Relaxed structures from a DFT study of these cases:
- bis(ethylcyclopentadienyl)ruthenium adsorbed on a full inhibitor layer of trimethoxy(propyl)silane (bound by Si(nPr)(OMe)3 + H* → SiC5H13O2* + CH4O; 2.0 per nm²) on amorphous WO3 with 4.1 OH per nm² (a model of tungsten's native oxide)
- the reaction O-[C5H13O2Si]* + Ru(EtCp)2 → O-Ru(EtCp)* + [C5H13O2Si]EtCp (Ru(EtCp)2 = bis(ethylcyclopentadienyl)ruthenium) at a full inhibitor layer of trimethoxy(propyl)silane (bound by Si(nPr)(OMe)3 + H* → SiC5H13O2* + CH4O; 2.0 per nm²) on amorphous WO3 with 4.1 OH per nm² (a model of tungsten's native oxide)
- the reaction O-H* + Ru(EtCp)2 → O-Ru(EtCp)* + EtCpH (Ru(EtCp)2 = bis(ethylcyclopentadienyl)ruthenium) at a full inhibitor layer of trimethoxy(propyl)silane (bound by Si(nPr)(OMe)3 + H* → SiC5H13O2* + CH4O; 2.0 per nm²) on amorphous WO3 with 4.1 OH per nm² (a model of tungsten's native oxide)
- bis(ethylcyclopentadienyl)ruthenium adsorbed on a full inhibitor layer of trimethoxy(propyl)silane (bound by Si(nPr)(OMe)3 + H* → SiC5H13O2* + CH4O; 2.0 per nm²), less one molecule per cell, on amorphous WO3 with 4.1 OH per nm² (a model of tungsten's native oxide)
- the reaction O-H* + Ru(EtCp)2 → O-Ru(EtCp)* + EtCpH (Ru(EtCp)2 = bis(ethylcyclopentadienyl)ruthenium) at a full inhibitor layer of trimethoxy(propyl)silane (bound by Si(nPr)(OMe)3 + H* → SiC5H13O2* + CH4O; 2.0 per nm²), less one molecule per cell, on amorphous WO3 with 4.1 OH per nm² (a model of tungsten's native oxide)
- the reaction O-[C5H13O2Si]* + Ru(EtCp)2 → O-Ru(EtCp)* + [C5H13O2Si]EtCp (Ru(EtCp)2 = bis(ethylcyclopentadienyl)ruthenium) at a full inhibitor layer of trimethoxy(propyl)silane (bound by Si(nPr)(OMe)3 + H* → SiC5H13O2* + CH4O; 2.0 per nm²), less one molecule per cell, on amorphous WO3 with 4.1 OH per nm² (a model of tungsten's native oxide)

They can include metastable forms and reference structures, such as a clean host or a free molecule. Learned potentials proposed many of the starting structures, and made any amorphous part.

A slab (C10H30O79Si2W24), relaxed in r2SCAN+rVV10 with the first 41 atoms held:
145
Lattice="13 0 0 -6.5 11.2583 0 0 0 30" pbc="T T F"
O 9.265 6.312 6
O 4.03 7.802 6.834
O 5.083 1.396 6.901
O 6.802 7.093 6.995
W 8.525 6.497 7.505
O 9.619 2.319 7.848
W 5.19 7.299 7.954
O -4.59 11.031 8.09
O 8.461 4.839 8.161
O -3.351 7.589 8.39
W 5.209 1.922 8.495
O -0.436 8.037 8.541
O 4.078 3.421 8.591
O 6.772 2.964 8.651
O 0 2.267 8.779
O 4.562 5.848 8.786
O 1.914 5.646 9.039
W 8.707 3.062 9.056
O 5.324 8.605 9.173
O 6.236 0.538 9.312
O -2.498 9.727 9.434
O 3.776 1.086 9.534
O 7.17 6.813 9.628
W -1.751 8.041 9.59
W 3.143 4.679 9.686
W -3.952 10.958 9.659
O -5.116 9.355 10.006
O -2.032 6.262 10.066
O 8.383 1.628 10.191
O 9.856 3.882 10.182
O 2.038 3.284 10.321
W 0.402 2.379 10.408
O 1.269 0.734 10.642
W 6.707 8.163 10.662
O -0.513 4.042 10.75
W 7.045 0.512 11.014
O 11.819 1.503 11.228
O 2.555 7.682 11.188
O 1.342 10.29 11.179
O 3.686 5.254 11.291
O -0.996 8.367 11.286
O 5.669 9.825 11.31
W -1.931 4.949 11.435
O 5.258 7.3 11.634
O 5.389 0.167 11.761
O -3.489 10.373 11.784
O 9.231 5.723 11.965
O 7.731 7.875 12.193
W 5.098 11.233 12.202
O -1.003 6.103 12.432
W 3.574 7.047 12.379
O 7.285 1.65 12.534
O 3.247 1.663 12.58
O 3.438 11.004 12.711
O 0.596 2.648 12.783
O 10.6 3.74 12.778
W 3.885 0.135 12.945
W -0.702 8.197 13.175
W 8.791 6.788 13.332
O -2.712 7.732 13.284
O 1.02 8.79 13.288
O 2.29 6.081 13.524
O 3.607 8.476 13.556
O -1.369 9.707 13.735
O 6.08 11.235 13.654
O 7.237 5.915 14.016
O 4.589 5.853 14.057
O 5.295 0.972 14.232
W 6.805 1.91 14.348
O 2.587 3.543 14.324
O 6.136 3.519 14.271
W 2.385 9.803 14.396
O 7.917 0.026 14.472
O 8.686 2.888 14.535
W 0.754 3.136 14.455
O 9.708 5.473 14.519
O -3.709 10.927 14.533
O -0.732 4.186 14.63
W 10.242 3.709 14.681
O 11.024 1.878 14.8
H -0.724 6.241 14.779
O -0.542 7.197 14.755
O -4.703 8.172 14.86
W 2.999 5.263 15.08
O 3.957 10.522 15.316
W 6.039 5.523 15.377
O 0.515 1.686 15.469
W -4.642 9.786 15.602
W 11.795 0.468 15.696
O 1.85 8.972 15.802
O 1.324 4.524 15.968
O 6.695 10.388 16.048
O 4.399 4.633 16.09
H 2.238 7.558 16.112
O 6.975 1.843 16.236
O 2.711 6.676 16.195
O 6.013 6.999 16.214
H -1.365 10.665 16.352
O 10.436 3.935 16.53
H 0.605 5.004 16.459
H 4.241 1.924 16.599
H 7.148 3.586 16.552
O 7.095 4.566 16.579
H -0.458 9.172 16.606
H 8.97 6.291 16.758
O -3.789 9.63 17.066
C -0.805 10.084 17.091
O 11.474 0.882 17.31
O -0.682 5.571 17.338
H -2.879 7.374 17.484
H 0.387 7.319 17.575
O 0.327 10.797 17.581
Si 6.806 1.153 17.745
C 4.137 1.782 17.679
Si -2.223 5.053 17.706
C -3.433 6.445 17.66
H 3.576 0.863 17.869
H -1.475 9.829 17.914
H 3.584 2.631 18.082
C -0.094 6.567 18.198
O 5.401 1.727 18.329
H 9.106 1.204 18.493
H 7.813 7.276 18.577
C 8.181 1.674 18.847
H 8.338 2.756 18.753
H 0.646 6.095 18.846
H -0.853 7.053 18.816
C 8.64 6.623 18.872
H -0.276 3.543 19.084
H 8.188 5.664 19.141
H 11.409 2.359 19.228
O -2.208 4.337 19.157
C -1.252 3.346 19.538
H -3.217 8.195 19.819
C -3.644 7.221 20.074
C 7.924 1.312 20.317
H 7.752 0.234 20.401
H -2.837 6.57 20.417
H 7.001 1.795 20.649
H -1.152 3.376 20.623
H 8.671 7.369 20.91
H 9.992 1.196 20.953
C 9.073 1.719 21.229
H 9.265 2.792 21.152
H 8.855 1.486 22.273

A slab (C24H48O79RuSi2W24), relaxed in r2SCAN+rVV10 with the first 41 atoms held:
178
Lattice="13 0 0 -6.5 11.2583 0 0 0 32.5" pbc="T T F"
O 9.265 6.312 6
O 4.03 7.802 6.834
O 5.083 1.396 6.901
O 6.802 7.093 6.996
W 8.525 6.497 7.505
O 9.619 2.319 7.848
W 5.19 7.299 7.954
O -4.59 11.031 8.09
O 8.461 4.839 8.161
O -3.351 7.589 8.39
W 5.209 1.922 8.495
O -0.436 8.037 8.541
O 4.078 3.421 8.591
O 6.772 2.964 8.651
O 0 2.267 8.779
O 4.562 5.848 8.786
O 1.914 5.646 9.039
W 8.707 3.062 9.056
O 5.324 8.605 9.173
O 6.236 0.538 9.312
O -2.498 9.727 9.434
O 3.776 1.086 9.534
O 7.17 6.813 9.628
W -1.751 8.041 9.59
W 3.143 4.679 9.686
W -3.952 10.958 9.659
O -5.116 9.355 10.006
O -2.032 6.262 10.066
O 8.383 1.628 10.191
O 9.856 3.882 10.182
O 2.038 3.284 10.321
W 0.402 2.379 10.408
O 1.269 0.734 10.642
W 6.707 8.163 10.662
O -0.513 4.042 10.75
W 7.045 0.512 11.014
O 11.819 1.503 11.228
O 2.555 7.682 11.188
O 1.342 10.29 11.179
O 3.686 5.254 11.291
O -0.996 8.367 11.286
O 5.681 9.821 11.316
W -1.933 4.942 11.437
O 5.261 7.3 11.635
O 5.39 0.17 11.767
O -3.489 10.38 11.792
O 9.23 5.71 11.972
O 7.737 7.886 12.2
W 5.105 11.236 12.198
O -1.001 6.099 12.424
W 3.57 7.052 12.39
O 7.279 1.659 12.527
O 3.245 1.661 12.618
O 3.443 11.032 12.684
O 0.594 2.677 12.805
O 10.604 3.745 12.79
W 3.894 0.131 12.955
W -0.702 8.189 13.166
W 8.782 6.786 13.324
O -2.713 7.723 13.275
O 1.016 8.791 13.292
O 3.614 8.498 13.545
O 2.281 6.127 13.554
O 12.58 0.008 13.66
O -1.368 9.696 13.745
O 7.235 5.901 13.991
O 4.593 5.896 14.073
O 5.312 0.963 14.243
W 6.828 1.893 14.344
O 6.153 3.504 14.274
O 2.574 3.552 14.418
W 2.371 9.792 14.403
O 7.93 0.05 14.466
O 8.696 2.89 14.52
W 0.763 3.16 14.477
O 9.707 5.483 14.547
O -3.675 10.902 14.558
W 10.241 3.729 14.7
O -0.765 4.182 14.664
H -0.742 6.209 14.733
O -0.537 7.162 14.717
O 11.011 1.884 14.861
O -4.668 8.138 14.89
W 2.988 5.349 15.14
O 3.975 10.523 15.286
W 6.037 5.49 15.358
O 0.526 1.704 15.49
W -4.601 9.755 15.618
W 11.81 0.46 15.676
O 1.841 9.012 15.812
O 1.266 4.63 15.969
O 6.73 10.356 16.003
O 4.42 4.607 16.078
O 6.076 6.948 16.24
O 7.006 1.847 16.255
O 2.787 6.652 16.324
H -0.361 9.553 16.335
H 0.558 5.156 16.408
H -1.303 11.041 16.416
H 7.158 3.547 16.504
O 7.11 4.527 16.549
O 10.369 3.908 16.578
H 4.293 8.495 16.77
H 8.828 6.307 17.037
H -1.448 7.77 17.03
C -0.755 10.307 17.013
H 4.161 2.232 17.116
O -3.78 9.604 17.11
O -0.912 5.778 17.205
H 0.28 7.455 17.231
O 11.534 0.776 17.328
C -0.719 7.157 17.554
Si -2.288 5.019 17.743
H -1.446 9.854 17.724
O 0.336 10.893 17.726
Si 6.964 1.256 17.799
C 4.247 8.643 17.837
C 9.311 6.194 18.013
C 4.317 1.84 18.127
H 2.216 9.481 18.093
H 6.201 9.465 18.073
H 3.978 0.801 18.17
H 2.27 4.13 18.255
H -3.309 7.19 18.262
Ru 2.865 6.953 18.351
H 9.273 1.017 18.512
O 5.679 1.958 18.52
H 8.798 2.694 18.524
H -0.146 3.381 18.507
C 3.186 9.233 18.522
H -0.819 7.31 18.631
C 5.493 8.86 18.651
C 8.453 1.689 18.792
H 3.721 2.424 18.828
H 7.312 6.215 18.809
H 4.784 4.963 18.862
H 6.04 7.942 18.898
C 2.529 4.908 18.957
H 11.602 2.266 19.079
O -1.937 4.264 19.142
H 8.115 4.692 19.053
C 8.278 5.773 19.074
C -0.946 3.242 19.244
C 3.864 5.372 19.257
H 0.541 5.662 19.598
C 1.618 5.724 19.667
H -5.277 10.344 19.726
C 3.686 9.806 19.762
H 0.2 0.514 19.863
C 5.019 9.607 19.859
H 0.694 8.915 20.038
H -0.513 3.286 20.245
C 3.738 6.446 20.206
C 8.185 1.614 20.303
C -5.911 10.911 20.411
C 8.681 6.205 20.477
C 2.352 6.683 20.453
H 8.769 7.294 20.536
H 3.073 10.333 20.482
H 7.835 0.608 20.562
H 7.359 2.285 20.556
H 4.551 7.017 20.63
H 9.647 5.775 20.754
H -0.298 7.671 20.809
H 10.248 1.314 20.908
H 9.725 2.996 20.932
C 5.937 10.051 20.944
C 0.522 8.374 20.971
C 9.407 1.972 21.141
H 1.215 0.014 21.228
H 7.947 5.884 21.219
C 1.785 7.657 21.434
H 6.362 9.173 21.45
H 2.561 8.384 21.681
H 0.19 9.09 21.724
H 5.369 10.603 21.697
H 9.196 1.889 22.21
H 1.573 7.11 22.361

A slab (C17H38O79RuSi2W24), relaxed in r2SCAN+rVV10 with the first 41 atoms held:
161
Lattice="13 0 0 -6.5 11.2583 0 0 0 32.5" pbc="T T F"
O 9.265 6.312 6
O 4.03 7.802 6.834
O 5.083 1.396 6.901
O 6.802 7.093 6.996
W 8.525 6.497 7.505
O 9.619 2.319 7.848
W 5.19 7.299 7.954
O -4.59 11.031 8.09
O 8.461 4.839 8.161
O -3.351 7.589 8.39
W 5.209 1.922 8.495
O -0.436 8.037 8.541
O 4.078 3.421 8.591
O 6.772 2.964 8.651
O 0 2.267 8.779
O 4.562 5.848 8.786
O 1.914 5.646 9.039
W 8.707 3.062 9.056
O 5.324 8.605 9.173
O 6.236 0.538 9.312
O -2.498 9.727 9.434
O 3.776 1.086 9.534
O 7.17 6.813 9.628
W -1.751 8.041 9.59
W 3.143 4.679 9.686
W -3.952 10.958 9.659
O -5.116 9.355 10.006
O -2.032 6.262 10.066
O 8.383 1.628 10.191
O 9.856 3.882 10.182
O 2.038 3.284 10.321
W 0.402 2.379 10.408
O 1.269 0.734 10.642
W 6.707 8.163 10.662
O -0.513 4.042 10.75
W 7.045 0.512 11.014
O 11.819 1.503 11.228
O 2.555 7.682 11.188
O 1.342 10.29 11.179
O 3.686 5.254 11.291
O -0.996 8.367 11.286
O 5.688 9.821 11.324
W -1.932 4.946 11.437
O 5.254 7.303 11.633
O 5.39 0.175 11.764
O -3.487 10.378 11.788
O 9.226 5.729 11.968
O 7.729 7.888 12.198
W 5.106 11.235 12.207
O -1.012 6.103 12.436
W 3.573 7.043 12.378
O 7.292 1.652 12.533
O 3.252 1.669 12.573
O 3.45 11.001 12.697
O 0.58 2.632 12.798
O 10.586 3.752 12.79
W 3.886 0.142 12.945
W -0.704 8.204 13.175
W 8.795 6.8 13.329
O -2.725 7.759 13.268
O 1.016 8.78 13.314
O 2.235 6.053 13.476
O 3.582 8.434 13.59
O -1.363 9.719 13.734
O 6.065 11.257 13.678
O 4.563 5.752 13.974
O 7.198 5.966 13.998
O 5.304 0.986 14.234
W 6.834 1.889 14.348
O 6.18 3.52 14.266
O 2.563 3.445 14.403
O 7.927 0.046 14.483
W 0.751 3.104 14.474
O 9.684 5.494 14.528
W 2.364 9.778 14.451
O -3.702 10.929 14.539
O 8.703 2.89 14.552
O -0.764 4.161 14.643
W 10.251 3.733 14.701
H -0.767 6.252 14.78
O -0.586 7.207 14.756
O 10.998 1.881 14.882
O -4.688 8.163 14.898
W 2.936 5.296 15.033
W 6.002 5.463 15.296
O 3.968 10.502 15.32
O 0.506 1.667 15.512
W -4.631 9.788 15.612
W 11.789 0.454 15.714
O 1.268 4.594 15.918
O 1.822 9.026 15.862
O 6.697 10.355 16.044
O 4.397 4.569 16.073
O 2.832 6.665 16.134
O 6.974 1.862 16.248
O 5.779 6.954 16.184
H -1.287 10.802 16.297
H 0.527 5.073 16.387
H 7.206 3.611 16.523
O 7.104 4.587 16.525
O 10.413 3.992 16.562
H -0.383 9.306 16.56
H 4.245 1.909 16.659
O -3.796 9.645 17.092
C -0.791 10.187 17.053
O -0.691 5.665 17.232
H 8.693 6.098 17.303
H -3.048 7.306 17.302
O 11.488 0.802 17.355
H 0.784 7.091 17.361
Ru 4.274 6.123 17.637
C 4.168 1.83 17.748
Si -2.175 5.089 17.724
O 0.276 10.883 17.695
Si 6.821 1.243 17.78
H -1.532 9.886 17.794
C -3.428 6.44 17.858
C -0.074 6.756 17.943
H 3.67 0.892 18.01
H 3.565 2.669 18.1
H -0.775 7.581 18.054
H 9.17 1.453 18.274
H 6.261 8.688 18.339
O 5.448 1.905 18.375
H 4.663 9.398 18.436
C 8.258 1.742 18.812
H 8.293 2.836 18.889
H 0.25 6.423 18.933
H -1.17 2.45 18.967
H 0.01 3.779 19.012
C 5.384 8.785 18.985
O -1.992 4.351 19.157
C 4.796 7.432 19.211
H 8.3 7.564 19.17
H 2.607 7.835 19.158
H 6.592 6.072 19.288
C 5.52 6.185 19.338
C -3.852 6.879 19.269
C 3.406 7.117 19.289
C -0.943 3.417 19.416
C 3.253 5.697 19.44
H 4.817 4.073 19.535
C 4.573 5.124 19.469
H 2.321 5.157 19.531
H -2.403 8.464 19.544
H 8.792 6.009 19.829
H 8.173 0.027 20.119
C -2.761 7.575 20.069
H 6.197 10.463 20.083
C 8.262 1.113 20.212
H -1.912 6.912 20.245
C 5.772 9.48 20.291
H 10.407 1.077 20.479
H -0.853 3.306 20.496
H 7.378 1.446 20.765
H 6.513 8.897 20.842
H 4.902 9.614 20.937
C 9.522 1.457 20.995
H -3.137 7.896 21.042
H 9.637 2.54 21.091
H 9.504 1.025 21.998
